Computed properties of YTi3Al8 (R3m)

YTi3Al8 was modelled from YZr3Al8 (R3m; itself a constructed crystal) by replacing Zr by Ti.

Method
The DFT code relaxed the cell in r2SCAN, with the DFT code's soft PAW datasets, plane waves to 500 eV, Gaussian smearing of 0.1 eV. A copy was also relaxed with the hybrid HSE06, PBEsol and the machine-learned potential MACE-MPA-0.

Computing times, on virtual CPUs of a shared AMD EPYC server
Method | k-points | One run
r2SCAN | 7×7×7 | 84 s on 1 CPU
PBEsol | 7×7×7 | 44 s on 1 CPU
r2SCAN+SOC | 7×7×7 | 94 s on 2 CPUs
HSE06 | 7×7×7 | 92 s on 8 CPUs
MACE-MPA-0 | n/a | under 1 s on 1 CPU
One run is the wall time to compute the 12-atom cell from scratch, at fixed geometry with those k-points, plus any analysis of its bands, orbitals and charges, which differs between methods.

HSE06 tends to make a metal's bands too wide and its moments too large, so a GGA is often nearer to measurement. The density of states is a broadened average over interpolated bands, and can be 20% or more from the value at the Fermi level itself.

Structure
{"space_group": "R3m (No. 160, hexagonal axes)", "abc_angstrom": [5.228, 5.228, 25.788], "angles": [90, 90, 120], "sites": [["Al", "3a", 0, 0, 0.3121], ["Al", "3a", 0, 0, 0.8131], ["Al", "9b", 0.0021, 0.5011, 0.066], ["Al", "9b", 0.3307, 0.1653, 0.227], ["Y", "3a", 0, 0, 0.9997], ["Ti", "3a", 0, 0, 0.1271], ["Ti", "3a", 0, 0, 0.5015], ["Ti", "3a", 0, 0, 0.6191]]}

Properties
Property | r2SCAN | HSE06 | PBEsol | MACE-MPA-0
Formation energy (eV/atom) | −0.404 | −0.385 | −0.351 | −0.353
Volume per atom (Å³) | 16.96 | 16.92 | 16.77 | 17.10
Bulk modulus (GPa) | n/a | n/a | 106 | 118
Density of states within 0.4 eV of E_F (states/eV per atom) | 0.46 | 0.34 | 0.52 | n/a
Shear modulus (GPa) | n/a | n/a | 84 | 72
Debye temperature from elasticity (K) | n/a | n/a | 612 | 570
Highest phonon at Γ (cm⁻¹) | n/a | n/a | 521 | 463

It has no band gap in r2SCAN, and the states at the Fermi level are mainly Ti d. It has none in HSE06 either.

Stability
At 0 K, r2SCAN finds no imaginary vibration in a supercell of 96 atoms.